Relaxed structures from a DFT study of SiH3(NiPr2) adsorbed on bare anatase TiO2(101)

They can include metastable forms and reference structures, such as a clean host or a free molecule. Learned potentials proposed many of the starting structures, and made any amorphous part.

A slab (C6H17NO96SiTi48), relaxed in r2SCAN+rVV10 with the first 36 atoms held:
169
Lattice="11.3252 0 0 0 10.2475 0 0 0 34" pbc="T T F"
O 3.773 1.525 5
O 7.548 1.525 5
O 11.323 1.525 5
O 1.885 6.649 5
O 5.661 6.649 5
O 9.436 6.649 5
O 1.886 3.627 5.66
O 5.661 3.627 5.66
O 9.436 3.627 5.66
O 3.773 8.751 5.66
O 7.548 8.751 5.66
O 11.323 8.751 5.66
Ti 3.774 3.12 5.878
Ti 7.549 3.12 5.878
Ti 11.324 3.12 5.878
Ti 1.886 8.243 5.878
Ti 5.661 8.243 5.878
Ti 9.436 8.243 5.878
Ti 3.773 0.345 6.408
Ti 7.548 0.345 6.408
Ti 11.323 0.345 6.408
O 3.773 5.083 6.402
O 7.548 5.083 6.402
O 11.323 5.083 6.402
Ti 1.885 5.469 6.408
Ti 5.66 5.469 6.408
Ti 9.435 5.469 6.408
O 1.886 10.207 6.402
O 5.661 10.207 6.402
O 9.436 10.207 6.402
O 3.773 2.171 7.378
O 7.549 2.171 7.378
O 11.324 2.171 7.378
O 1.886 7.295 7.378
O 5.661 7.295 7.378
O 9.436 7.295 7.378
O 7.548 10.165 8.449
O 1.885 5.037 8.455
O 5.66 5.039 8.451
O 9.436 5.038 8.452
O 3.774 10.165 8.45
O 11.323 10.165 8.45
Ti 3.773 1.67 9.321
Ti 7.548 1.671 9.32
Ti 11.324 1.671 9.32
Ti 1.886 6.786 9.321
Ti 5.661 6.792 9.322
Ti 9.436 6.791 9.322
O 1.886 2.07 9.372
O 5.661 2.07 9.37
O 9.436 2.07 9.371
O 3.773 7.191 9.371
O 7.549 7.191 9.37
O 11.324 7.191 9.371
O 3.773 3.564 9.948
O 7.548 3.564 9.947
O 11.323 3.564 9.948
O 1.886 8.688 9.938
O 5.661 8.688 9.94
O 9.436 8.688 9.938
Ti 1.886 3.949 10.003
Ti 5.66 3.951 9.992
Ti 9.436 3.951 9.995
Ti 0 9.072 9.986
Ti 3.772 9.073 9.988
Ti 7.549 9.073 9.986
O -0.001 0.609 10.844
O 3.771 0.609 10.844
O 7.549 0.608 10.842
O 1.887 5.729 10.847
O 5.662 5.732 10.845
O 9.435 5.731 10.845
O 1.885 3.521 11.975
O 5.659 3.527 11.963
O 9.438 3.525 11.967
O -0.001 8.651 11.951
O 3.772 8.651 11.954
O 7.549 8.651 11.954
Ti 3.772 0.189 12.808
Ti 7.548 0.189 12.807
Ti 11.324 0.191 12.804
Ti 1.887 5.298 12.817
Ti 5.661 5.309 12.816
Ti 9.436 5.306 12.817
O 1.885 0.574 12.867
O 5.661 0.576 12.857
O 9.436 0.575 12.861
O -0.001 5.692 12.858
O 3.773 5.692 12.861
O 7.549 5.693 12.861
O 3.773 2.064 13.446
O 7.548 2.067 13.434
O 1.887 7.19 13.429
O 5.661 7.19 13.431
O 9.436 7.19 13.43
O 11.323 2.062 13.456
Ti 1.886 2.462 13.52
Ti 5.661 2.468 13.486
Ti 9.435 2.467 13.495
Ti 0.001 7.586 13.469
Ti 3.771 7.589 13.475
Ti 7.549 7.591 13.475
O 3.779 9.342 14.343
O 7.545 9.343 14.344
O 11.321 9.339 14.339
O 1.885 4.227 14.362
O 5.661 4.224 14.356
O 9.439 4.225 14.359
O 5.67 1.977 15.431
O 9.412 1.978 15.442
O 0.002 7.093 15.42
O 3.772 7.093 15.425
O 7.55 7.092 15.425
O 1.895 1.979 15.461
Ti 1.888 3.792 16.405
Ti 5.66 3.803 16.399
Ti 9.44 3.802 16.403
O 3.774 4.195 16.4
O 7.55 4.193 16.401
O 11.324 4.194 16.405
Ti 0 8.939 16.356
Ti 3.773 8.931 16.376
Ti 7.548 8.923 16.381
O 1.888 9.324 16.361
O 5.664 9.312 16.373
O 9.431 9.318 16.363
Ti 5.664 1.022 16.926
Ti 9.425 1.02 16.942
Ti 7.55 6.147 16.926
Ti 0.003 6.16 16.927
Ti 3.77 6.155 16.929
Ti 1.89 1.012 16.992
O 3.789 0.519 17.14
O 11.314 0.531 17.105
O 7.543 0.51 17.162
O 5.661 5.647 17.158
O 9.438 5.649 17.161
O 1.885 5.654 17.161
O 1.893 2.642 17.827
O 5.661 2.622 17.806
O 9.44 2.627 17.817
O 3.769 7.761 17.798
O 7.55 7.75 17.801
O 11.32 7.772 17.791
H 1.841 0.103 18.903
H 9.881 9.951 18.926
H 11.181 2.334 19.746
H 8.523 9.181 19.746
C 9.362 9.863 19.885
H 8.977 0.594 20.182
H 1.818 8.348 20.188
Si 1.692 9.813 20.311
H 1.443 2.395 20.517
H 10.762 8.378 20.468
C 0.366 2.409 20.707
C 10.374 9.311 20.89
H 2.837 0.183 21.02
H 0.127 3.38 21.148
N 0.21 10.199 21.056
C 11.279 1.281 21.647
H 10.198 1.355 21.793
H 8.904 8.26 22.072
C 9.712 8.977 22.224
H 9.28 9.864 22.694
H 1.707 1.363 22.917
H 10.438 8.543 22.913
C 0.621 1.415 23.013
H 0.37 2.375 23.471
H 0.3 0.616 23.681

A slab (C6H17NO96SiTi48), relaxed in r2SCAN+rVV10 with the first 36 atoms held:
169
Lattice="11.3252 0 0 0 10.2475 0 0 0 34" pbc="T T F"
O 3.773 1.525 5
O 7.548 1.525 5
O 11.323 1.525 5
O 1.885 6.649 5
O 5.661 6.649 5
O 9.436 6.649 5
O 1.886 3.627 5.66
O 5.661 3.627 5.66
O 9.436 3.627 5.66
O 3.773 8.751 5.66
O 7.548 8.751 5.66
O 11.323 8.751 5.66
Ti 3.774 3.12 5.878
Ti 7.549 3.12 5.878
Ti 11.324 3.12 5.878
Ti 1.886 8.243 5.878
Ti 5.661 8.243 5.878
Ti 9.436 8.243 5.878
Ti 3.773 0.345 6.408
Ti 7.548 0.345 6.408
Ti 11.323 0.345 6.408
O 3.773 5.083 6.402
O 7.548 5.083 6.402
O 11.323 5.083 6.402
Ti 1.885 5.469 6.408
Ti 5.66 5.469 6.408
Ti 9.435 5.469 6.408
O 1.886 10.207 6.402
O 5.661 10.207 6.402
O 9.436 10.207 6.402
O 3.773 2.171 7.378
O 7.549 2.171 7.378
O 11.324 2.171 7.378
O 1.886 7.295 7.378
O 5.661 7.295 7.378
O 9.436 7.295 7.378
O 1.886 5.042 8.449
O 5.661 5.041 8.449
O 9.436 5.041 8.45
O 3.773 10.162 8.453
O 7.549 10.162 8.452
O 11.324 10.161 8.455
Ti 3.774 1.667 9.321
Ti 7.549 1.668 9.322
Ti 11.323 1.662 9.321
Ti 1.885 6.795 9.32
Ti 5.661 6.794 9.321
Ti 9.437 6.794 9.321
O 1.886 2.067 9.371
O 5.661 2.068 9.37
O 9.437 2.067 9.371
O 3.773 7.194 9.37
O 7.549 7.194 9.37
O 11.324 7.194 9.371
O 3.774 3.564 9.938
O 7.549 3.564 9.94
O 11.324 3.564 9.937
O 1.886 8.688 9.948
O 5.661 8.688 9.947
O 9.436 8.688 9.949
Ti 1.885 3.948 9.985
Ti 5.661 3.95 9.987
Ti 9.438 3.949 9.988
Ti 3.773 9.073 9.994
Ti 7.549 9.075 9.992
Ti 11.323 9.073 10.003
O 3.776 0.607 10.845
O 7.548 0.608 10.845
O 11.323 0.606 10.847
O 1.884 5.733 10.844
O 5.661 5.731 10.842
O 9.439 5.732 10.844
O 1.885 3.527 11.95
O 5.661 3.527 11.956
O 9.438 3.527 11.954
O -0.001 8.645 11.976
O 3.771 8.648 11.965
O 7.55 8.651 11.963
Ti 3.776 0.182 12.813
Ti 7.55 0.185 12.816
Ti 11.323 0.174 12.818
Ti 1.885 5.316 12.803
Ti 5.662 5.312 12.809
Ti 9.437 5.313 12.808
O 1.887 0.568 12.857
O 5.662 0.569 12.863
O 9.437 0.569 12.861
O 3.773 5.699 12.858
O 7.549 5.7 12.857
O 11.324 5.697 12.87
O 3.775 2.065 13.43
O 7.549 2.066 13.431
O 11.324 2.067 13.428
O 5.662 7.191 13.435
O 9.436 7.188 13.448
Ti 1.885 2.461 13.467
Ti 5.661 2.468 13.478
Ti 9.439 2.466 13.476
O 1.886 7.186 13.454
Ti 3.774 7.588 13.494
Ti 7.549 7.592 13.487
Ti 11.323 7.587 13.521
O 1.893 4.216 14.337
O 5.662 4.221 14.345
O 9.429 4.218 14.343
O 3.772 9.346 14.356
O 7.553 9.348 14.356
O 0 9.352 14.364
O 1.882 1.968 15.415
O 5.664 1.972 15.429
O 9.438 1.97 15.426
O 3.792 7.095 15.44
O 7.537 7.102 15.431
O 11.315 7.105 15.465
Ti 1.884 3.816 16.352
Ti 5.66 3.801 16.388
Ti 9.437 3.809 16.376
O 3.777 4.196 16.371
O 7.545 4.189 16.378
O 11.323 4.202 16.355
Ti 0.001 8.915 16.41
Ti 3.776 8.93 16.392
Ti 7.553 8.929 16.399
O 1.887 9.318 16.402
O 5.665 9.322 16.395
O 9.439 9.319 16.406
Ti 1.884 1.035 16.921
Ti 5.663 1.027 16.929
Ti 9.443 1.033 16.93
Ti 3.779 6.145 16.947
Ti 7.544 6.147 16.926
Ti 11.321 6.136 16.993
O 9.421 5.646 17.135
O 1.895 5.652 17.113
O 0.003 0.529 17.163
O 3.774 0.527 17.154
O 7.552 0.526 17.161
O 5.665 5.637 17.165
O 1.891 2.645 17.783
O 5.655 2.629 17.805
O 9.45 2.64 17.799
O 7.549 7.748 17.807
O 0.005 7.763 17.836
O 3.78 7.763 17.806
H 11.314 5.199 18.875
H 3.208 4.233 19.179
H 3.686 5.948 19.46
H 1.999 7.781 19.658
C 3.672 4.936 19.877
H 4.705 4.616 20.031
H 0.483 3.218 20.101
Si 0.24 4.662 20.265
C 2.125 7.868 20.737
H 10.283 4.947 20.953
H 3.185 7.746 20.971
H 1.839 8.88 21.035
N 1.521 5.456 21.054
H 2.491 2.821 21.194
C 2.895 4.953 21.198
H 0.221 7.056 21.202
C 1.264 6.849 21.476
C 2.932 3.574 21.849
H 3.404 5.649 21.871
H 3.964 3.276 22.045
H 2.383 3.579 22.792
C 1.371 7 22.992
H 2.391 6.82 23.339
H 1.098 8.013 23.293
H 0.708 6.296 23.496

A slab (C6H17NO96SiTi48), relaxed in r2SCAN+rVV10 with the first 36 atoms held:
169
Lattice="11.3252 0 0 0 10.2475 0 0 0 34" pbc="T T F"
O 3.773 1.525 5
O 7.548 1.525 5
O 11.323 1.525 5
O 1.885 6.649 5
O 5.661 6.649 5
O 9.436 6.649 5
O 1.886 3.627 5.66
O 5.661 3.627 5.66
O 9.436 3.627 5.66
O 3.773 8.751 5.66
O 7.548 8.751 5.66
O 11.323 8.751 5.66
Ti 3.774 3.12 5.878
Ti 7.549 3.12 5.878
Ti 11.324 3.12 5.878
Ti 1.886 8.243 5.878
Ti 5.661 8.243 5.878
Ti 9.436 8.243 5.878
Ti 3.773 0.345 6.408
Ti 7.548 0.345 6.408
Ti 11.323 0.345 6.408
O 3.773 5.083 6.402
O 7.548 5.083 6.402
O 11.323 5.083 6.402
Ti 1.885 5.469 6.408
Ti 5.66 5.469 6.408
Ti 9.435 5.469 6.408
O 1.886 10.207 6.402
O 5.661 10.207 6.402
O 9.436 10.207 6.402
O 3.773 2.171 7.378
O 7.549 2.171 7.378
O 11.324 2.171 7.378
O 1.886 7.295 7.378
O 5.661 7.295 7.378
O 9.436 7.295 7.378
O 1.886 5.04 8.451
O 5.661 5.04 8.45
O 9.436 5.04 8.452
O 3.773 10.164 8.451
O 7.549 10.164 8.451
O 11.323 10.162 8.454
Ti 3.773 1.67 9.321
Ti 7.549 1.67 9.321
Ti 11.324 1.664 9.32
Ti 1.886 6.793 9.322
Ti 5.661 6.793 9.322
Ti 9.436 6.791 9.322
O 1.885 2.069 9.371
O 5.661 2.069 9.369
O 9.437 2.069 9.371
O 3.773 7.193 9.37
O 7.549 7.192 9.371
O 11.323 7.192 9.372
O 3.773 3.564 9.943
O 7.549 3.564 9.944
O 11.324 3.564 9.943
O 1.886 8.688 9.944
O 5.661 8.688 9.943
O 9.436 8.687 9.943
Ti 1.884 3.95 9.99
Ti 9.438 3.949 9.992
Ti 5.661 3.95 9.989
Ti 3.773 9.074 9.989
Ti 7.549 9.074 9.989
Ti 11.323 9.071 9.999
O 3.775 0.609 10.843
O 7.549 0.609 10.844
O 11.323 0.607 10.845
O 1.885 5.732 10.845
O 5.66 5.73 10.843
O 9.438 5.731 10.846
O 1.885 3.526 11.959
O 5.662 3.525 11.96
O 9.437 3.524 11.963
O 11.323 8.647 11.967
O 3.77 8.652 11.958
O 7.551 8.652 11.957
Ti 3.774 0.188 12.812
Ti 7.55 0.189 12.81
Ti 11.324 0.179 12.809
Ti 1.885 5.31 12.813
Ti 5.66 5.308 12.812
Ti 9.437 5.307 12.814
O 1.886 0.573 12.858
O 5.662 0.573 12.859
O 9.437 0.572 12.861
O 3.773 5.695 12.861
O 7.549 5.694 12.859
O 11.323 5.694 12.867
O 3.774 2.066 13.437
O 7.549 2.065 13.441
O 11.324 2.065 13.44
O 1.886 7.188 13.442
O 5.66 7.192 13.423
O 9.435 7.187 13.441
Ti 1.884 2.465 13.481
Ti 5.661 2.468 13.484
Ti 9.439 2.465 13.489
Ti 3.774 7.592 13.48
Ti 7.548 7.589 13.476
Ti 11.323 7.583 13.508
O 3.774 9.347 14.349
O 7.549 9.345 14.348
O 1.886 4.22 14.35
O 5.662 4.221 14.351
O 9.434 4.218 14.353
O 0 9.35 14.352
O 1.888 1.973 15.43
O 5.66 1.969 15.435
O 9.438 1.969 15.442
O 3.789 7.099 15.426
O 7.531 7.096 15.419
O 11.322 7.098 15.448
Ti 1.886 3.807 16.386
Ti 5.66 3.795 16.397
Ti 9.435 3.803 16.392
O 3.777 4.188 16.385
O 7.545 4.186 16.388
O 11.323 4.2 16.389
Ti 0.004 8.924 16.379
Ti 3.773 8.927 16.391
Ti 7.549 8.931 16.379
O 1.891 9.323 16.382
O 5.66 9.32 16.385
O 9.437 9.318 16.388
Ti 1.886 1.03 16.931
Ti 5.661 1.022 16.934
Ti 9.441 1.024 16.948
Ti 3.779 6.149 16.923
Ti 7.54 6.147 16.916
Ti 11.322 6.138 16.982
O 1.9 5.649 17.131
O 9.42 5.656 17.121
O 0.004 0.523 17.16
O 3.774 0.519 17.165
O 7.549 0.517 17.162
O 5.66 5.637 17.163
O 1.885 2.633 17.803
O 5.661 2.623 17.81
O 9.439 2.633 17.813
O 3.77 7.749 17.802
O 0.015 7.782 17.808
O 7.542 7.752 17.791
H 11.231 5.416 18.951
H 9.451 8.819 19.065
H 8.215 6.361 19.752
H 9.904 0.113 19.851
C 9.618 9.316 20.02
H 1.611 6.706 20.051
H 0.326 8.732 20.227
Si 0.307 6.051 20.275
H 8.997 4.906 20.406
H 8.672 9.33 20.566
C 8.451 5.819 20.669
C 10.729 8.614 20.803
N 10.519 7.159 20.928
H 0.427 4.838 21.119
H 7.518 5.517 21.149
C 9.278 6.713 21.59
H 8.691 7.613 21.786
H 11.139 0.084 22.054
C 10.933 9.266 22.169
H 0.444 8.805 22.697
H 10.09 5.099 22.797
H 10.039 9.168 22.79
C 9.549 6.037 22.932
H 8.609 5.81 23.441
H 10.145 6.683 23.577

A slab (C6H17NO96SiTi48), relaxed in r2SCAN+rVV10 with the first 36 atoms held:
169
Lattice="11.3252 0 0 0 10.2475 0 0 0 34" pbc="T T F"
O 3.773 1.525 5
O 7.548 1.525 5
O 11.323 1.525 5
O 1.885 6.649 5
O 5.661 6.649 5
O 9.436 6.649 5
O 1.886 3.627 5.66
O 5.661 3.627 5.66
O 9.436 3.627 5.66
O 3.773 8.751 5.66
O 7.548 8.751 5.66
O 11.323 8.751 5.66
Ti 3.774 3.12 5.878
Ti 7.549 3.12 5.878
Ti 11.324 3.12 5.878
Ti 1.886 8.243 5.878
Ti 5.661 8.243 5.878
Ti 9.436 8.243 5.878
Ti 3.773 0.345 6.408
Ti 7.548 0.345 6.408
Ti 11.323 0.345 6.408
O 3.773 5.083 6.402
O 7.548 5.083 6.402
O 11.323 5.083 6.402
Ti 1.885 5.469 6.408
Ti 5.66 5.469 6.408
Ti 9.435 5.469 6.408
O 1.886 10.207 6.402
O 5.661 10.207 6.402
O 9.436 10.207 6.402
O 3.773 2.171 7.378
O 7.549 2.171 7.378
O 11.324 2.171 7.378
O 1.886 7.295 7.378
O 5.661 7.295 7.378
O 9.436 7.295 7.378
O 7.548 10.165 8.45
O 1.885 5.038 8.455
O 5.66 5.039 8.452
O 9.436 5.039 8.452
O 3.773 10.166 8.45
O 11.323 10.165 8.451
Ti 3.772 1.671 9.32
Ti 7.549 1.671 9.321
Ti 11.324 1.671 9.321
Ti 1.885 6.787 9.321
Ti 5.661 6.792 9.321
Ti 9.436 6.793 9.322
O 1.886 2.071 9.372
O 5.66 2.07 9.37
O 9.436 2.071 9.371
O 3.773 7.191 9.371
O 7.548 7.192 9.37
O 11.324 7.192 9.371
O 3.773 3.564 9.948
O 7.548 3.565 9.946
O 11.323 3.565 9.948
O 1.886 8.688 9.938
O 5.661 8.688 9.94
O 9.436 8.689 9.941
Ti 1.885 3.95 10.003
Ti 5.66 3.95 9.994
Ti 9.436 3.952 9.992
Ti 0 9.073 9.988
Ti 3.772 9.072 9.986
Ti 7.548 9.074 9.988
O 0 0.609 10.844
O 3.77 0.61 10.844
O 7.548 0.609 10.842
O 1.885 5.73 10.847
O 5.663 5.732 10.845
O 9.435 5.733 10.845
O 1.886 3.523 11.976
O 5.658 3.526 11.964
O 9.437 3.529 11.963
O -0.001 8.652 11.955
O 3.772 8.652 11.952
O 7.548 8.652 11.957
Ti 3.772 0.192 12.804
Ti 7.548 0.189 12.809
Ti 11.324 0.19 12.809
Ti 1.885 5.3 12.818
Ti 5.662 5.308 12.813
Ti 9.436 5.311 12.816
O 1.885 0.575 12.87
O 5.66 0.577 12.857
O 9.436 0.577 12.858
O 3.773 5.694 12.857
O 7.548 5.695 12.863
O 11.324 5.695 12.861
O 7.548 2.069 13.434
O 11.323 2.066 13.447
O 1.885 7.192 13.43
O 5.661 7.191 13.431
O 9.435 7.191 13.432
O 3.772 2.064 13.453
Ti 1.885 2.464 13.52
Ti 5.661 2.466 13.492
Ti 9.435 2.47 13.486
Ti 0 7.591 13.477
Ti 3.772 7.587 13.469
Ti 7.548 7.593 13.48
O 3.78 9.342 14.339
O 7.548 9.347 14.347
O 11.315 9.344 14.344
O 1.887 4.23 14.364
O 5.658 4.224 14.355
O 9.44 4.226 14.355
O 5.678 1.973 15.437
O 9.423 1.98 15.431
O 3.769 7.094 15.418
O 7.55 7.098 15.431
O 11.323 7.096 15.427
O 1.877 1.983 15.463
Ti 1.887 3.794 16.409
Ti 5.662 3.809 16.39
Ti 9.44 3.807 16.399
O 0 4.197 16.404
O 3.774 4.196 16.402
O 7.551 4.201 16.393
Ti 3.77 8.941 16.356
Ti 7.546 8.926 16.391
Ti 11.323 8.935 16.376
O 1.884 9.328 16.355
O 5.663 9.321 16.376
O 9.431 9.314 16.379
Ti 5.666 1.025 16.943
Ti 9.43 1.026 16.926
Ti 0.004 6.158 16.932
Ti 3.77 6.16 16.924
Ti 7.55 6.152 16.93
Ti 1.882 1.014 16.991
O 3.781 0.532 17.113
O 11.307 0.525 17.134
O 7.551 0.515 17.165
O 1.888 5.654 17.164
O 5.66 5.652 17.155
O 9.439 5.651 17.162
O 1.889 2.641 17.834
O 5.669 2.641 17.803
O 9.435 2.626 17.806
O 0.011 7.766 17.8
O 3.774 7.77 17.787
O 7.542 7.754 17.807
H 1.877 0.075 18.868
H 5.044 9.371 19.259
H 5.541 0.843 19.456
H 3.853 2.72 19.602
C 5.517 10.1 19.923
H 6.547 9.777 20.091
H 2.388 8.402 20.171
Si 2.112 9.846 20.281
C 3.96 2.843 20.68
H 5.018 2.735 20.934
H 3.664 3.862 20.941
H 0.814 10.131 20.938
N 3.368 0.439 21.063
H 2.054 2.033 21.137
C 4.744 10.199 21.242
C 3.092 1.842 21.436
H 4.34 8.072 21.39
H 5.251 0.693 21.866
C 4.785 8.869 21.988
H 5.817 8.586 22.201
C 3.175 2.042 22.948
H 4.239 8.941 22.93
H 2.896 3.063 23.212
H 4.19 1.874 23.316
H 2.506 1.352 23.464
